Relaxed structures from a DFT study of a Ga dangling bond (backed by three N) near the interface of SiO2 on the polar faces of GaN

They can include metastable forms and reference structures, such as a clean host or a free molecule. Learned potentials proposed many of the starting structures, and made any amorphous part.

A periodic cell (Ga158H11N150O146Si66, charge +1), relaxed in HSE06:
531
Lattice="11.0371 11.4701 0 -11.9201 11.4701 0 0.483 -0.349 25.1699" pbc="T T T"
N -9.173 8.862 0.449
N -3.019 7.219 0.514
N 2.305 8.86 0.451
N -3.462 18.687 0.516
N -6.887 11.13 0.618
N 4.594 11.127 0.62
N -2.096 4.197 0.716
N 3.222 5.744 0.734
N 0.12 6.492 0.735
N -6.067 8.024 0.7
N 5.41 8.023 0.704
N -2.539 15.667 0.711
N 2.783 17.216 0.725
N -0.321 17.964 0.729
N -0.768 9.576 0.835
N -5.674 16.362 0.759
N 5.806 16.363 0.755
N -1.21 21.047 0.837
N -1.166 1.201 0.923
N 1.01 3.481 0.869
N -3.76 10.365 0.857
N 7.72 10.364 0.862
N -10.03 11.944 0.861
N 1.449 11.942 0.856
N -1.609 12.672 0.916
N -4.725 13.409 0.912
N 6.756 13.407 0.913
N 0.569 14.95 0.857
N -7.812 14.203 0.983
N 3.67 14.202 0.975
Ga -7.405 9.362 1.224
Ga 4.073 9.362 1.227
Ga -3.466 5.447 1.268
Ga 1.881 7.076 1.275
Ga -1.225 7.749 1.26
Ga -4.28 8.558 1.329
Ga 7.199 8.557 1.331
Ga -10.448 10.101 1.322
Ga 1.03 10.101 1.321
Ga -3.907 16.916 1.268
Ga 1.441 18.545 1.27
Ga -1.665 19.218 1.258
Ga -2.503 2.445 1.446
Ga -0.356 4.752 1.375
Ga 4.997 6.214 1.382
Ga -5.164 11.595 1.392
Ga 6.316 11.595 1.396
Ga -8.202 12.365 1.365
Ga 3.277 12.365 1.36
Ga -2.944 13.915 1.442
Ga 2.323 15.477 1.439
Ga -0.796 16.222 1.367
Ga 4.556 17.685 1.376
Ga 0.563 1.715 1.509
Ga 2.762 4.007 1.45
Ga -2.025 10.902 1.496
Ga 9.455 10.901 1.502
Ga 0.122 13.185 1.502
Ga -6.043 14.668 1.535
Ga 5.437 14.668 1.532
N -7.389 9.328 3.226
N 4.09 9.328 3.229
N -1.671 19.256 3.249
N -0.333 4.733 3.336
N -3.421 5.507 3.262
N -6.494 6.266 3.318
N 4.983 6.266 3.325
N 1.897 7.056 3.263
N -1.229 7.786 3.252
N -4.29 8.545 3.284
N 7.188 8.545 3.286
N -10.458 10.08 3.287
N 1.021 10.079 3.285
N -8.244 12.371 3.348
N 3.236 12.37 3.34
N -0.774 16.204 3.325
N -3.863 16.977 3.261
N 1.456 18.528 3.254
N 0.582 1.689 3.434
N -2.528 2.449 3.4
N 2.764 3.988 3.388
N -2.062 10.855 3.421
N 9.417 10.855 3.426
N -5.17 11.6 3.353
N 6.309 11.6 3.356
N 0.14 13.158 3.423
N -2.97 13.919 3.395
N 5.426 14.672 3.446
N 2.324 15.458 3.373
N -6.055 14.671 3.451
Ga 0.117 6.535 3.906
Ga -2.974 7.271 3.938
Ga -6.066 8.059 3.922
Ga 5.413 8.062 3.923
Ga -9.131 8.825 3.931
Ga 2.347 8.828 3.932
Ga -0.737 9.551 3.946
Ga 2.773 17.251 3.947
Ga -0.322 18.003 3.902
Ga -3.414 18.741 3.936
Ga -1.179 21.019 3.948
Ga -1.194 1.179 4.027
Ga 0.997 3.484 4.006
Ga -2.108 4.251 3.967
Ga -5.165 5.008 3.98
Ga 3.214 5.782 3.956
Ga -3.843 10.323 3.969
Ga 7.635 10.324 3.972
Ga -6.935 11.086 3.961
Ga 4.542 11.09 3.962
Ga -10.011 11.854 3.967
Ga 1.468 11.857 3.964
Ga -1.632 12.649 4.022
Ga -4.729 13.378 4.009
Ga 6.747 13.381 4.013
Ga -7.839 14.159 4.01
Ga 3.64 14.16 4.002
Ga 0.557 14.954 3.995
Ga -2.545 15.721 3.961
Ga -5.604 16.478 3.979
N 0.998 3.468 5.949
N -2.109 4.251 5.922
N -5.174 5.008 5.929
N 3.227 5.768 5.913
N 0.125 6.528 5.886
N -2.973 7.281 5.904
N -6.053 8.055 5.896
N 5.425 8.057 5.899
N -9.128 8.833 5.896
N 2.35 8.834 5.898
N -0.731 9.561 5.902
N -3.843 10.326 5.926
N 7.636 10.328 5.93
N -6.933 11.092 5.928
N 4.545 11.095 5.928
N -10.027 11.854 5.926
N 1.454 11.856 5.919
N -4.744 13.389 5.947
N 0.556 14.938 5.927
N -2.549 15.721 5.914
N -5.614 16.479 5.93
N 2.786 17.239 5.894
N -0.315 17.999 5.877
N -3.414 18.753 5.902
N -1.172 21.032 5.904
N -1.633 12.637 5.97
N 9.844 12.638 5.978
N 6.733 13.391 5.95
N -7.845 14.169 5.971
N 3.636 14.169 5.953
Ga -0.338 4.741 6.525
Ga 1.901 7.05 6.5
Ga -1.212 7.798 6.536
Ga -2.064 10.824 6.539
Ga 9.414 10.821 6.543
Ga -8.269 12.358 6.548
Ga -2.976 13.927 6.529
Ga 8.496 13.927 6.538
Ga -6.053 14.692 6.543
Ga -0.77 16.208 6.524
Ga 1.464 18.512 6.5
Ga -1.648 19.265 6.533
Ga 0.592 1.669 6.559
Ga 2.751 4 6.558
Ga -3.429 5.516 6.591
Ga 4.99 6.281 6.561
Ga -4.292 8.551 6.565
Ga 7.19 8.553 6.565
Ga -7.366 9.311 6.569
Ga 4.112 9.318 6.57
Ga 1.014 10.089 6.57
Ga -5.162 11.601 6.561
Ga 6.314 11.604 6.564
Ga 3.209 12.369 6.551
Ga 0.155 13.148 6.559
Ga 5.415 14.692 6.551
Ga 2.309 15.47 6.551
Ga -3.862 16.986 6.585
Ga 4.541 17.746 6.566
Ga 0.573 21.551 6.572
N 1.923 7.054 8.436
N 1.486 18.516 8.43
N 0.606 1.663 8.53
N 2.72 4.011 8.539
N -0.343 4.719 8.483
N 4.996 6.278 8.535
N -1.216 7.798 8.494
N -4.281 8.557 8.532
N 7.2 8.558 8.533
N -7.351 9.312 8.548
N 1.015 10.095 8.549
N -2.044 10.81 8.491
N 9.436 10.811 8.497
N -5.153 11.608 8.521
N 6.324 11.609 8.523
N -8.277 12.363 8.508
N 3.202 12.373 8.504
N 0.168 13.14 8.517
N -2.994 13.925 8.458
N 8.482 13.925 8.469
N -6.067 14.701 8.498
N 5.403 14.7 8.499
N 2.277 15.482 8.492
N -0.778 16.188 8.469
N 4.547 17.742 8.53
N -1.656 19.27 8.489
N -3.447 5.511 8.558
N 4.127 9.316 8.55
N -3.886 16.982 8.552
N 0.575 21.563 8.553
Ga 0.153 6.527 9.005
Ga -1.647 12.643 9.003
Ga 9.82 12.638 9.015
Ga -7.843 14.174 9.018
Ga -0.282 17.99 8.995
Ga 0.944 3.45 9.131
Ga -2.118 4.222 9.13
Ga 3.224 5.812 9.135
Ga 2.332 8.81 9.138
Ga -6.925 11.122 9.116
Ga 4.546 11.137 9.118
Ga -4.743 13.414 9.116
Ga 6.719 13.419 9.123
Ga 3.608 14.2 9.054
Ga -2.542 15.692 9.117
Ga 1.892 20.262 9.136
Ga -2.97 7.287 9.195
Ga -6.016 8.021 9.198
Ga 5.468 8.037 9.198
Ga -0.731 9.548 9.2
Ga -3.802 10.339 9.159
Ga 7.673 10.343 9.159
Ga -10.011 11.858 9.231
Ga 1.467 11.871 9.22
Ga 0.536 14.932 9.177
Ga -5.645 16.457 9.228
Ga 5.818 16.455 9.234
Ga 2.773 17.243 9.17
Ga -3.405 18.756 9.191
Ga -1.172 21.011 9.203
N 0.224 6.518 10.873
N -1.683 12.653 10.879
N 9.804 12.66 10.893
N -7.911 14.208 10.934
N 3.547 14.23 10.938
N -0.221 17.992 10.861
N -2.113 4.206 11.07
N 3.233 5.778 11.112
N 2.375 8.798 11.089
N -3.733 10.368 11.109
N 7.741 10.372 11.108
N -6.936 11.145 11.101
N 4.534 11.152 11.101
N -4.789 13.425 11.065
N 6.685 13.429 11.072
N -2.562 15.676 11.054
N 2.786 17.236 11.094
N 1.934 20.269 11.086
N -2.97 7.275 11.175
N -5.992 8.048 11.217
N 5.483 8.052 11.221
N -0.684 9.488 11.241
N 0.455 14.901 11.199
N -5.702 16.424 11.245
N 5.775 16.425 11.246
N -3.412 18.743 11.169
N -1.13 20.959 11.246
N 0.911 3.428 11.303
N -9.981 11.876 11.293
N 1.491 11.879 11.278
Ga 2.709 4.003 11.383
Ga -7.348 9.332 11.46
Ga 4.129 9.347 11.466
Ga -0.392 4.861 11.63
Ga -2.987 13.886 11.647
Ga -0.815 16.313 11.595
Ga 0.43 1.532 11.748
Ga -1.137 7.608 11.662
Ga -1.937 10.912 11.668
Ga 9.535 10.906 11.663
Ga -5.11 11.628 11.686
Ga 6.356 11.634 11.689
Ga -8.163 12.489 11.741
Ga 3.307 12.523 11.729
Ga -0.005 13.047 11.689
Ga 8.477 13.885 11.656
Ga -6.167 14.59 11.719
Ga 5.276 14.59 11.717
Ga -1.572 19.063 11.664
Ga -3.465 5.454 11.762
Ga 1.876 7.026 11.791
Ga 2.275 15.468 11.779
Ga -3.888 16.92 11.758
Ga 1.452 18.465 11.775
Ga -4.214 8.624 11.883
Ga 7.275 8.625 11.877
Ga 1.094 10.045 11.916
Ga 0.655 21.488 11.92
Ga 4.951 6.279 11.96
Ga 4.47 17.736 11.956
O -1.306 17.511 13.044
O -0.858 6.055 13.067
O -0.958 11.806 13.166
O 10.537 11.823 13.18
O -7.06 13.541 13.174
O 4.433 13.524 13.198
H 1.675 6.912 13.301
H 2.282 15.4 13.307
H 1.224 18.405 13.287
O 6.206 11.321 13.429
O -5.273 11.373 13.435
O -2.964 13.474 13.409
O 8.511 13.468 13.417
O -3.304 5.321 13.549
O -3.742 16.765 13.547
O 7.384 8.948 13.668
O -4.126 8.98 13.67
O -10.023 9.759 13.666
O 1.474 9.763 13.657
O 4.776 6.345 13.773
O 4.344 17.853 13.778
Si -1.894 5.589 14.249
Si -2.09 12.408 14.234
Si 9.384 12.406 14.244
Si -2.325 17.045 14.237
Si -4.422 10.404 14.39
Si 7.069 10.369 14.387
O -2.98 11.136 14.718
O 8.508 11.118 14.707
Si -7.007 13.915 14.781
Si 4.503 13.894 14.805
O 3.17 8.08 14.885
Si -9.111 9.476 14.948
Si 2.382 9.492 14.943
O -5.891 15.102 14.873
O 5.604 15.101 14.88
O 2.7 19.531 14.91
O -1.366 4.253 14.962
O -7.947 10.619 14.955
O 3.541 10.635 14.968
O -1.784 15.723 14.962
Si 3.903 6.66 15.096
Si 3.48 18.131 15.115
O 2.748 5.496 15.22
O -8.491 14.448 15.157
O -1.874 6.829 15.283
O 3.051 14.377 15.319
O 2.37 16.943 15.301
O -2.322 18.293 15.264
O -1.334 13.153 15.448
O -0.909 1.685 15.464
O 0.942 3.518 15.681
O -5.385 10.311 15.702
O 6.106 10.256 15.696
O -6.608 12.695 15.739
O 4.97 12.667 15.732
O 0.528 14.974 15.682
Si -0.623 3.211 15.94
Si 2.449 4.051 15.881
Si -1.035 14.674 15.931
Si 2.04 15.489 15.923
O -4.118 5.825 16.03
Si -6.778 11.092 15.976
Si 4.735 11.079 15.976
O -4.568 17.297 16.022
Si -5.153 15.769 16.161
Si 6.32 15.773 16.172
O 1.525 9.537 16.296
O 1.076 21.023 16.304
Si -2.978 6.932 16.448
Si -3.418 18.4 16.434
O 4.737 6.724 16.519
O -6.706 6.766 16.531
O -3.311 8.507 16.669
O 8.173 8.504 16.663
O -4.026 14.749 16.687
O 7.444 14.754 16.712
O -0.987 9.835 16.843
O -1.433 21.311 16.855
O -6.3 15.886 17.301
O 5.169 15.904 17.306
O 2.668 4.143 17.45
O -1.154 3.347 17.475
Si -2.462 9.631 17.488
Si 0.483 9.567 17.502
Si 9.012 9.629 17.494
O -7.262 10.797 17.485
O 4.244 10.792 17.486
O -1.588 14.803 17.463
O 2.178 15.587 17.504
Si 0.037 21.037 17.512
O -3.36 10.961 17.675
O 8.11 10.958 17.682
Si 5.258 5.906 17.847
O -2.38 6.448 17.867
Si 4.814 17.395 17.854
O -2.819 17.915 17.853
Si -3.117 14.655 18.036
Si -2.683 3.192 18.057
O 0.523 8.145 18.297
O 0.079 19.614 18.302
O -10.59 10.773 18.53
O 0.892 10.776 18.516
O -4.89 6.42 18.683
O 6.59 6.416 18.664
O -3.373 13.274 18.812
O 8.115 13.275 18.825
Si 2.746 4.846 18.89
O 4.063 5.794 18.921
Si 2.298 16.32 18.918
O 3.609 17.279 18.916
O -2.1 9.186 19.006
O 9.369 9.182 19.012
Si -7.045 11.259 19.022
Si 4.437 11.266 19.023
Si -3.914 11.765 18.984
Si 7.566 11.768 18.992
Si -3.799 17.422 19.049
O -3.144 4.349 19.1
Si -3.36 5.958 19.065
O -5.501 11.7 19.134
O -3.585 15.814 19.076
O 1.453 5.774 19.171
O 5.979 11.708 19.153
O 1.005 17.247 19.212
O -7.925 12.594 19.29
O 3.557 12.603 19.28
Si 0.986 7.27 19.582
Si 0.538 18.746 19.596
O 2.886 3.612 19.895
O 2.461 15.099 19.94
O -7.454 10.011 19.999
O 4.017 10.019 19.997
Si 0.75 11.307 20.048
Si -10.731 11.304 20.061
O 2.267 8.005 20.233
O 1.815 19.489 20.245
O 1.644 1.371 20.282
O -3.328 11.067 20.329
O 8.154 11.072 20.337
O 1.215 12.839 20.279
Si -8.799 13.54 20.279
Si 2.689 13.546 20.281
Si -2.045 10.094 20.352
Si 9.427 10.088 20.361
O -3.333 18.073 20.441
O -2.888 6.614 20.452
O -0.787 11.094 20.474
O 10.696 11.072 20.495
O -0.253 7.106 20.637
O -0.706 18.59 20.645
Si -8.611 9.346 20.936
Si 2.862 9.34 20.927
O -9.795 10.439 21.044
O 1.665 10.419 21.03
Si -1.712 7.352 21.288
Si -2.169 18.818 21.287
O -1.991 8.939 21.465
O -2.463 20.401 21.472
O -7.971 13.667 21.659
O 3.52 13.652 21.66
O -6.581 11.522 22.35
O 4.909 11.515 22.353
O -8.235 8.914 22.462
O 3.238 8.908 22.453
O -1.829 6.756 22.815
Si -7.099 12.962 22.806
Si 4.388 12.954 22.808
O -2.285 18.22 22.813
O -5.753 8.97 23.43
O 5.721 8.965 23.433
O 4.931 4.5 23.513
O 1.132 7.649 23.534
O 4.492 15.969 23.508
O 0.69 19.124 23.53
O -1.69 2.241 23.635
O -0.417 4.606 23.559
O 2.335 5.044 23.581
O -5.889 13.726 23.573
O -2.129 13.714 23.628
O 5.594 13.723 23.576
O -0.861 16.081 23.556
O 1.896 16.52 23.574
O -3.11 4.424 23.655
O -4.504 6.574 23.664
O 6.968 6.571 23.669
O -3.555 15.893 23.656
O 1.119 1.183 23.755
O 4.269 6.925 23.828
O -3.159 8.643 23.837
O 8.315 8.64 23.846
Si 2.306 8.697 23.782
Ga -5.878 10.712 23.787
O -1.571 10.658 23.847
Ga 5.604 10.707 23.793
O -4.133 11.229 23.827
O 7.349 11.225 23.83
O 0.681 12.651 23.75
O 3.834 18.396 23.821
Si 1.863 20.171 23.785
Ga 0.773 5.901 23.942
Si -2.95 7.058 23.941
O -9.802 10.207 23.882
O 1.678 10.203 23.878
O 9.91 10.654 23.852
Ga 0.333 17.374 23.936
Si -3.397 18.524 23.944
O -8.228 12.53 23.957
O 3.257 12.521 23.957
Ga -5.316 15.482 23.972
Ga 6.166 15.482 23.969
Ga -0.625 0.896 24.114
Si -1.682 3.778 24.061
Si 3.781 5.392 24.106
Si -5.74 7.568 24.1
Si 5.734 7.565 24.105
Ga -1.065 12.369 24.108
Si -2.124 15.25 24.057
Si 3.343 16.865 24.098
Si -3.035 10.173 24.258
Si 8.445 10.17 24.264
Si -9.601 11.756 24.271
Si 1.88 11.752 24.267
H 1.503 3.078 25.017
H -0.342 9.348 24.99
H 1.061 14.545 25.006
H -0.784 20.821 24.992
H -4.272 13.025 25.058
H 7.213 13.023 25.059
H -7.253 13.87 25.138
H 4.234 13.868 25.131
